Relaxed surfaces of Ga2PbTe (I-42d)

Miller indices refer to the conventional cell with roughly a = 6.2 Å, c = 12.4 Å. A slab's termination, or an adsorbate's site, needn't be the most stable one. Unless it was free, the lattice is the bulk crystal's, which may come from another functional.

A (001) slab (8 Ga, 4 Pb and 4 Te atoms), relaxed in r2SCAN+rVV10:
16
Lattice="6.2682 0 0 0 6.2682 0 0 0 26.9925" pbc="T T F"
Pb 6.028 3.388 8.373
Te 3.435 5.888 8.951
Ga 1.96 1.829 9.186
Ga 4.892 1.605 10.246
Ga 1.343 4.599 10.346
Pb 3.068 3.066 11.795
Te 6.258 0.05 12.04
Ga 4.541 4.661 13.418
Ga 1.727 1.527 13.575
Te 0.01 3.184 14.953
Pb 3.2 6.2 15.197
Ga 4.925 1.465 16.646
Ga 1.376 4.739 16.747
Ga 4.308 4.963 17.806
Te 2.833 2.754 18.042
Pb 0.24 0.254 18.62

A (001) slab (16 Ga, 8 Pb and 8 Te atoms), relaxed in r2SCAN+rVV10 with the first 16 atoms held:
32
Lattice="6.2682 0 0 0 12.5363 0 0 0 25.421" pbc="T T F"
Ga 4.701 1.626 10.353
Ga 1.567 4.642 10.353
Ga 4.701 7.894 10.353
Ga 1.567 10.911 10.353
Te 0 0 11.925
Pb 3.134 3.134 11.925
Te 0 6.268 11.925
Pb 3.134 9.402 11.925
Ga 1.626 1.567 13.496
Ga 4.642 4.701 13.496
Ga 1.626 7.835 13.496
Ga 4.642 10.969 13.496
Pb 3.134 0 15.068
Te 0 3.134 15.068
Pb 3.134 6.268 15.068
Te 0 9.402 15.068
Ga 4.636 11.452 6.63
Ga 0.491 0.484 7.618
Ga 0.437 7.511 7.987
Ga 5.357 5.374 8.079
Pb 0.128 3.002 8.639
Pb 5.875 9.918 8.729
Te 3.009 0.052 8.804
Te 2.929 6.409 8.83
Ga 1.978 4.276 16.55
Ga 4.874 1.287 16.688
Ga 4.766 7.754 16.705
Ga 1.533 11.047 16.718
Pb 0.88 6.672 17.812
Te 2.811 9.015 18.103
Te 2.843 2.537 18.237
Pb 0.528 0.414 18.559

A (110) slab (12 Ga, 6 Pb and 6 Te atoms), relaxed in r2SCAN+rVV10:
24
Lattice="7.6917 0 0 -2.5836 7.2448 0 0 0 25.5836" pbc="T T F"
Pb 2.826 3.561 6.647
Te 5.036 7.224 7.284
Ga 0.491 2.571 7.766
Ga 2.647 6.028 7.82
Ga 3.624 2.8 9.199
Te 6.305 3.655 9.409
Ga -1.344 6.397 9.518
Pb 3.739 0.129 9.592
Te 2.448 3.724 11.545
Pb 7.629 0 11.712
Ga -0.093 2.699 11.677
Ga 2.463 6.49 11.774
Ga 3.755 2.867 13.81
Pb 6.337 3.623 13.872
Ga -1.385 6.322 13.907
Te 3.74 0.101 14.038
Pb 2.447 3.752 15.991
Ga -0.052 2.775 16.066
Te 7.597 0.032 16.175
Ga 2.332 6.423 16.385
Ga 3.939 2.406 17.764
Ga -0.801 6.194 17.818
Te 6.328 3.601 18.299
Pb 1.534 7.183 18.937

A (100) slab (16 Ga, 8 Pb and 8 Te atoms), relaxed in r2SCAN+rVV10:
32
Lattice="6.2682 0 0 0 12.5725 0 0 0 26.9563" pbc="T T F"
Pb 5.887 0.079 8.311
Pb 2.546 3.64 8.369
Ga 2.704 11.962 8.565
Te 3.213 9.263 8.721
Te 0.417 5.79 8.817
Ga 4.412 1.989 9.75
Ga 1.437 1.473 10.1
Ga 4.729 4.647 10.278
Ga 1.655 7.73 10.27
Ga 4.879 10.847 10.255
Pb 0.079 9.221 11.841
Te 3.079 12.462 11.841
Pb 3.147 6.187 11.881
Te 6.198 3.009 12
Ga 4.788 7.679 13.39
Ga 1.439 10.891 13.438
Ga 1.696 4.605 13.519
Ga 4.615 1.393 13.567
Te 3.204 9.295 14.956
Pb 3.055 2.934 15.116
Te 0.055 6.176 15.115
Pb 6.256 12.474 15.075
Ga 1.479 1.444 16.686
Ga 4.523 4.561 16.701
Ga 4.673 10.933 16.678
Ga 1.697 7.759 16.856
Ga 4.99 8.275 17.206
Te 2.717 12.077 18.139
Te 6.19 2.976 18.236
Ga 0.43 5.676 18.391
Pb 3.515 6.365 18.645
Pb 0.588 9.926 18.587

A (100) slab (16 Ga, 8 Pb and 8 Te atoms), relaxed in r2SCAN+rVV10:
32
Lattice="6.2682 0 0 0 12.5725 0 0 0 26.9563" pbc="T T F"
Pb 5.885 0.09 8.298
Pb 2.521 3.646 8.372
Ga 2.689 11.977 8.567
Te 3.199 9.267 8.714
Te 0.393 5.771 8.831
Ga 4.344 1.936 9.745
Ga 1.403 1.485 10.097
Ga 4.875 10.847 10.228
Ga 4.709 4.612 10.299
Ga 1.656 7.716 10.272
Pb 0.085 9.236 11.822
Te 3.088 12.48 11.825
Pb 3.156 6.188 11.892
Te 6.204 3.015 12.013
Ga 4.798 7.701 13.382
Ga 1.443 10.9 13.433
Ga 1.691 4.613 13.524
Ga 4.604 1.415 13.574
Te 3.198 9.301 14.944
Pb 3.049 2.95 15.135
Te 0.046 6.193 15.131
Pb 6.246 12.475 15.065
Ga 1.478 1.43 16.684
Ga 4.527 4.561 16.728
Ga 4.693 10.899 16.658
Ga 1.732 7.772 16.859
Ga 5.059 8.223 17.211
Te 2.741 12.058 18.126
Te 6.204 2.981 18.243
Ga 0.445 5.691 18.389
Pb 0.613 9.933 18.584
Pb 3.517 6.376 18.658

A (102) slab (20 Ga, 10 Pb and 10 Te atoms), relaxed in r2SCAN+rVV10:
40
Lattice="6.2682 0 0 0 17.7547 0 0 0 23.3804" pbc="T T F"
Pb 3.348 6.673 6.638
Pb 3.366 11.191 6.653
Te 3.128 2.163 7.28
Te 3.128 15.628 7.271
Ga 2.042 8.976 7.577
Ga 1.875 13.227 7.712
Ga 2.007 4.587 7.8
Ga 1.752 17.736 8.033
Ga 4.487 6.673 9.156
Ga 4.462 11.076 9.191
Te 6.19 8.881 9.353
Pb 6.09 13.229 9.421
Te 6.148 4.414 9.501
Ga 4.512 2.237 9.633
Ga 4.608 15.47 9.551
Pb 5.983 0.008 9.733
Pb 3.085 6.641 11.47
Ga 1.491 8.811 11.606
Te 2.986 11.121 11.593
Ga 1.537 4.445 11.69
Ga 1.305 13.322 11.69
Ga 1.491 0.079 11.774
Te 2.986 15.524 11.787
Pb 3.085 2.25 11.911
Pb 5.983 8.883 13.647
Ga 4.512 6.653 13.747
Ga 4.608 11.175 13.829
Te 6.148 4.476 13.879
Te 6.19 0.009 14.027
Pb 6.09 13.416 13.959
Ga 4.487 2.218 14.224
Ga 4.462 15.569 14.189
Ga 1.752 8.909 15.348
Ga 2.007 4.303 15.58
Ga 1.875 13.418 15.668
Ga 2.042 17.669 15.804
Te 3.128 6.727 16.101
Te 3.128 11.017 16.109
Pb 3.348 2.217 16.742
Pb 3.366 15.454 16.728

A (112) slab (12 Ga, 6 Pb and 6 Te atoms), relaxed in r2SCAN+rVV10 with the first 8 atoms held:
24
Lattice="7.6917 0 0 0 8.8645 0 0 0 22.6043" pbc="T T F"
Ga 2.585 4.391 10.832
Ga 6.431 6.69 10.832
Ga 2.538 0.041 10.9
Ga 6.383 2.175 10.9
Pb 0 0 11.772
Pb 3.846 2.216 11.772
Te 0 4.432 11.772
Te 3.846 6.648 11.772
Ga 5.277 0.351 6.662
Ga 1.431 1.865 6.662
Pb 2.788 3.997 8.103
Ga 5.407 4.676 8.058
Ga 1.561 6.404 8.058
Pb 6.634 7.083 8.103
Te 6.739 2.291 8.281
Te 2.893 8.789 8.281
Ga 7.457 0.254 14.495
Ga 3.611 1.962 14.495
Ga 0.019 4.444 14.495
Ga 3.865 6.637 14.495
Pb 5.031 4.207 14.887
Pb 1.185 6.874 14.887
Te 1.178 2.254 15.598
Te 5.024 8.827 15.598

A (116) slab (24 Ga, 12 Pb and 12 Te atoms), relaxed in r2SCAN+rVV10 with the first 16 atoms held:
48
Lattice="8.8645 0 0 0 14.7079 0 0 0 24.3832" pbc="T T F"
Pb 0 5.374 10.999
Te 4.432 5.374 10.999
Pb 2.216 12.728 10.999
Te 6.648 12.728 10.999
Ga 2.258 0.657 11.49
Ga 6.607 0.732 11.455
Ga 8.823 8.011 11.49
Ga 4.474 8.086 11.455
Te 0 1.367 12.893
Pb 4.432 1.367 12.893
Te 2.216 8.721 12.893
Pb 6.648 8.721 12.893
Ga 0.041 4.079 13.349
Ga 2.175 11.433 13.349
Ga 4.391 4.004 13.384
Ga 6.69 11.358 13.384
Pb 1.445 5.809 6.787
Pb 0.771 13.162 6.787
Te 7.213 6.057 7.167
Te 3.868 13.411 7.167
Ga 0.087 0.816 7.968
Ga 2.129 8.17 7.968
Ga 4.441 0.986 8.283
Ga 6.64 8.34 8.283
Te 2.17 2.148 9.139
Pb 6.808 2.077 9.058
Pb 4.273 9.431 9.058
Te 0.046 9.502 9.139
Ga 2.132 5.025 9.429
Ga 0.084 12.379 9.429
Ga 6.722 4.767 9.558
Ga 4.359 12.121 9.558
Te 6.673 4.705 14.74
Te 4.408 12.059 14.74
Pb 2.282 4.893 14.779
Pb 8.799 12.247 14.779
Ga 4.529 0.234 15.35
Ga 8.72 0.16 15.398
Ga 2.36 7.514 15.398
Ga 6.551 7.588 15.35
Ga 1.126 3.109 16.368
Ga 1.09 10.463 16.368
Ga 7.493 2.674 16.507
Ga 3.588 10.027 16.507
Te 2.164 0.672 16.66
Te 0.052 8.026 16.66
Pb 6.545 0.258 17.236
Pb 4.536 7.612 17.236

A (211) slab (16 Ga, 8 Pb and 8 Te atoms), relaxed in r2SCAN+rVV10 with the first 12 atoms held:
32
Lattice="7.6917 0 0 0.0296 11.7363 0 0 0 24.9709" pbc="T T F"
Te 1.292 2.517 10.63
Ga 6.398 3.371 11.023
Te 0.03 10.062 11.314
Ga 5.136 10.948 11.63
Pb 6.429 5.871 11.998
Ga 3.892 6.694 12.289
Pb 5.138 1.68 12.682
Ga 2.6 2.472 13.05
Te 3.875 9.226 13.366
Ga 1.29 10.08 13.759
Te 2.584 5.034 14.05
Ga 7.69 5.92 14.366
Pb 7.657 11.119 6.915
Te 6.69 8.29 7.74
Ga 5.528 0.684 8.095
Te 5.361 3.335 8.47
Ga 4.26 8.613 8.672
Pb 3.634 11.089 9.353
Ga 1.016 11.729 9.428
Ga 3.087 4.254 9.524
Pb 2.559 6.896 9.9
Ga 7.584 7.585 10.195
Pb 1.236 0.921 14.776
Ga 6.349 1.656 15.043
Pb 0.131 8.362 15.496
Ga 5.216 9.135 15.844
Te 6.502 4.151 16.091
Ga 4.248 5.614 16.181
Ga 2.685 11.348 16.641
Te 5.31 11.683 16.844
Ga 2.199 8.912 17.19
Pb 4.384 7.592 18.075

A (111) slab (20 Ga, 10 Pb and 10 Te atoms), relaxed in r2SCAN+rVV10 with the first 16 atoms held:
40
Lattice="8.8645 0 0 -4.4323 13.3309 0 0 0 24.3869" pbc="T T F"
Ga 0.041 0.759 10.345
Ga 4.391 0.732 10.423
Pb 2.216 2.228 10.907
Te 6.648 2.228 10.907
Ga 2.175 10.389 11.39
Ga -2.175 10.361 11.468
Pb 0 11.857 11.952
Te 4.432 11.857 11.952
Ga 4.474 6.688 12.435
Ga -0.041 6.66 12.513
Pb -2.216 8.156 12.997
Te 2.216 8.156 12.997
Ga 2.175 2.987 13.48
Ga 6.69 2.959 13.558
Pb 0 4.455 14.042
Te 4.432 4.455 14.042
Pb -0.129 0.837 7.542
Ga -0.22 7.927 7.682
Te 4.524 0.154 7.82
Ga 2.514 12.15 8.021
Ga -2.434 12.46 8.048
Ga 7.054 4.145 8.71
Pb 1.846 9.649 8.762
Te -2.278 9.833 8.829
Ga 4.222 8.416 9.01
Pb 4.948 5.903 9.793
Ga 2.486 4.742 9.889
Te 0.1 6.016 9.891
Ga 4.379 12.746 14.546
Pb 6.316 0.529 14.643
Ga -0.411 12.442 14.587
Te 2.093 0.848 15.268
Ga -2.034 8.922 15.609
Pb 4.489 10.23 15.568
Ga 2.124 8.825 15.668
Ga 4.281 6.032 16.249
Ga 0.224 5.813 16.319
Te 0.003 10.457 16.342
Te -2.155 6.773 17.204
Pb 2.194 7.015 17.79
